Relaxed structures: I41md NbAs(001) on F-43m BP(110)

6 cells of NbAs(001) on 5 of BP(110), with [2-10] along [1-11]; the film is strained by +3.6% and −2.3% in the plane and −0.4% along its normal. The learned potential PET-MAD placed the film on the substrate, for up to three pairs of terminations. DFT then relaxed up to 6 Å on each side of the interface, with the rest of the substrate held and the rest of the film rigid, and the same atoms of each slab alone.

The interface (24 As, 70 B, 24 Nb and 70 P atoms), relaxed in r2SCAN+rVV10:
188
Lattice="-6.4021 4.527 0 -3.201 -9.0539 0 0 0 46.08" pbc="T T F"
P -3.201 -7.967 6.717
P -6.402 -3.44 6.717
P -3.201 -3.44 6.717
P -6.402 1.087 6.717
P -3.201 1.087 6.717
B -4.801 -7.025 7.187
B -8.002 -2.498 7.187
B -4.801 -2.498 7.187
B -1.599 -2.498 7.187
B -4.801 2.029 7.187
B -3.201 -9.05 8.435
B -6.402 -4.523 8.435
B -3.201 -4.523 8.435
B -6.402 0.004 8.435
B -3.201 0.004 8.435
P -8.002 -5.627 8.458
P -4.801 -5.627 8.458
P -8.002 -1.1 8.458
P -4.801 -1.1 8.458
P -1.6 -1.1 8.458
P -3.2 -7.926 10.055
B -4.801 -6.792 10.068
P -6.401 -3.399 10.055
P -3.2 -3.399 10.055
B -8.002 -2.265 10.068
B -4.801 -2.265 10.068
B -1.599 -2.265 10.068
P -6.401 1.128 10.055
P -3.2 1.128 10.055
B -4.801 2.262 10.068
P -4.802 -5.659 11.662
B -6.402 -4.527 11.662
B -3.201 -4.527 11.662
P -8.003 -1.132 11.662
P -4.802 -1.132 11.662
P -1.601 -1.132 11.662
B -6.402 0 11.662
B -3.201 0 11.662
B 0 0 11.662
P -4.802 3.395 11.662
P -3.201 -7.922 13.262
B -4.802 -6.79 13.262
P -6.402 -3.395 13.262
P -3.201 -3.395 13.262
B -8.003 -2.264 13.262
B -4.802 -2.264 13.262
B -1.6 -2.264 13.262
P -6.402 1.132 13.262
P -3.201 1.132 13.262
B -4.802 2.263 13.262
P -4.802 -5.659 14.863
B -6.402 -4.527 14.863
B -3.201 -4.527 14.863
P -8.003 -1.132 14.863
P -4.802 -1.132 14.863
P -1.601 -1.132 14.863
B -6.402 0 14.863
B -3.201 0 14.863
B 0 0 14.863
P -4.802 3.395 14.863
P -3.201 -7.922 16.463
B -4.802 -6.79 16.463
P -6.402 -3.395 16.463
P -3.201 -3.395 16.463
B -8.003 -2.264 16.463
B -4.802 -2.264 16.463
B -1.6 -2.264 16.463
P -6.402 1.132 16.463
P -3.201 1.132 16.463
B -4.802 2.263 16.463
P -4.802 -5.659 18.064
B -6.402 -4.527 18.064
B -3.201 -4.527 18.064
P -8.003 -1.132 18.064
P -4.802 -1.132 18.064
P -1.601 -1.132 18.064
B -6.402 0 18.064
B -3.201 0 18.064
B 0 0 18.064
P -4.802 3.395 18.064
P -3.201 -7.922 19.664
B -4.802 -6.79 19.664
P -6.402 -3.395 19.664
P -3.201 -3.395 19.664
B -8.003 -2.264 19.664
B -4.802 -2.264 19.664
B -1.6 -2.264 19.664
P -6.402 1.132 19.664
P -3.201 1.132 19.664
B -4.802 2.263 19.664
P -4.802 -5.659 21.265
B -6.402 -4.527 21.265
B -3.201 -4.527 21.265
P -8.003 -1.132 21.265
P -4.802 -1.132 21.265
P -1.601 -1.132 21.265
B -6.402 0 21.265
B -3.201 0 21.265
B 0 0 21.265
P -4.802 3.395 21.265
P -3.2 -7.92 22.843
B -4.798 -6.797 22.842
P -6.397 -3.395 22.868
P -3.2 -3.398 22.89
B -7.997 -2.262 22.861
B -4.8 -2.261 22.875
B -1.603 -2.265 22.88
P -6.398 1.129 22.877
P -3.204 1.127 22.875
B -4.8 2.259 22.859
P -8.004 -5.654 24.444
P -4.801 -5.669 24.426
B -6.4 4.516 24.413
B -6.393 -4.54 24.458
B -3.189 -4.532 24.514
P -4.796 -1.153 24.497
P -7.982 -1.124 24.464
P -1.615 -1.13 24.489
B -6.393 0.015 24.496
B -3.22 -0.003 24.493
P -3.181 -7.917 25.972
B -4.819 -6.866 25.958
B -7.947 -2.311 26.001
P -6.356 -3.451 26.089
B -4.788 -2.311 26.107
B -1.603 -2.238 26.126
P -3.267 1.14 26.104
P -6.407 1.171 26.114
B -4.835 2.309 26.054
P -3.169 -3.438 26.196
B -3.172 -8.956 27.523
P -4.761 -5.748 27.468
P -7.957 -5.648 27.715
B -3.137 -4.737 27.744
B -6.332 -4.524 27.73
P -7.814 -1.3 27.692
P -4.888 -1.184 27.704
P -1.673 -1.004 27.71
B -6.392 0.066 27.691
B -3.364 0.074 27.722
Nb -1.704 -4.264 29.62
Nb -6.574 -2.748 29.601
Nb -3.235 -8.964 29.654
Nb -3.111 -1.087 29.733
Nb -4.711 1.704 29.665
Nb -4.917 -5.548 29.774
As -2.525 -6.57 30.602
As -4.025 -3.352 30.615
As -5.687 -0.503 30.648
As -2.344 1.148 30.645
As -7.285 -5.01 30.699
As -0.792 -2.099 30.671
Nb -6.42 -6.496 32.646
Nb -3.24 -4.98 32.588
Nb -8.068 -3.472 32.637
Nb -4.834 -1.959 32.627
Nb -1.619 -0.461 32.634
Nb -6.413 1.018 32.647
As -4.034 -7.242 33.593
As -5.638 -4.219 33.576
As -2.428 -2.731 33.581
As -7.249 -1.222 33.578
As -4.012 0.283 33.578
As -5.632 3.302 33.591
Nb -2.431 -6.498 35.512
Nb -7.233 -4.989 35.512
Nb -4.032 -3.48 35.512
Nb -0.831 -1.971 35.512
Nb -5.632 -0.462 35.512
Nb -2.431 1.047 35.512
As -3.232 -8.763 36.493
As -4.832 -5.745 36.493
As -1.631 -4.236 36.493
As -6.433 -2.727 36.493
As -3.232 -1.218 36.493
As -4.832 1.8 36.493
Nb -4.031 -7.254 38.498
Nb -5.632 -4.236 38.498
Nb -2.431 -2.727 38.498
Nb -7.232 -1.218 38.498
Nb -4.031 0.291 38.498
Nb -5.632 3.308 38.498
As -6.434 -6.501 39.419
As -3.233 -4.992 39.419
As -8.035 -3.483 39.419
As -4.834 -1.974 39.419
As -1.633 -0.465 39.419
As -6.434 1.044 39.419

The strained slab of I41md NbAs(001) alone (24 As and 24 Nb atoms), relaxed in r2SCAN+rVV10:
48
Lattice="-6.4021 4.527 0 -3.201 -9.0539 0 0 0 22.4" pbc="T T F"
Nb -3.213 -8.794 6.291
Nb -4.814 -5.776 6.291
Nb -1.613 -4.267 6.291
Nb -6.414 -2.758 6.291
Nb -3.213 -1.249 6.291
Nb -4.814 1.769 6.291
As -2.413 -6.53 7.072
As -7.214 -5.021 7.072
As -4.013 -3.512 7.072
As -0.812 -2.003 7.072
As -5.614 -0.494 7.072
As -2.413 1.015 7.072
Nb -6.412 -6.529 9.075
Nb -3.211 -5.02 9.075
Nb -8.013 -3.511 9.075
Nb -4.812 -2.002 9.075
Nb -1.611 -0.493 9.075
Nb -6.412 1.016 9.075
As -4.012 -7.284 10.03
As -5.612 -4.266 10.03
As -2.411 -2.757 10.03
As -7.213 -1.248 10.03
As -4.012 0.261 10.03
As -5.612 3.279 10.03
Nb -2.411 -6.529 11.961
Nb -7.213 -5.02 11.961
Nb -4.012 -3.511 11.961
Nb -0.81 -2.002 11.961
Nb -5.612 -0.493 11.961
Nb -2.411 1.016 11.961
As -3.212 -8.794 12.942
As -4.812 -5.776 12.942
As -1.611 -4.267 12.942
As -6.412 -2.758 12.942
As -3.212 -1.249 12.942
As -4.812 1.769 12.942
Nb -4.011 -7.286 14.947
Nb -5.612 -4.268 14.947
Nb -2.41 -2.759 14.947
Nb -7.212 -1.25 14.947
Nb -4.011 0.259 14.947
Nb -5.612 3.277 14.947
As -6.414 -6.532 15.868
As -3.213 -5.023 15.868
As -8.015 -3.514 15.868
As -4.814 -2.005 15.868
As -1.613 -0.496 15.868
As -6.414 1.013 15.868
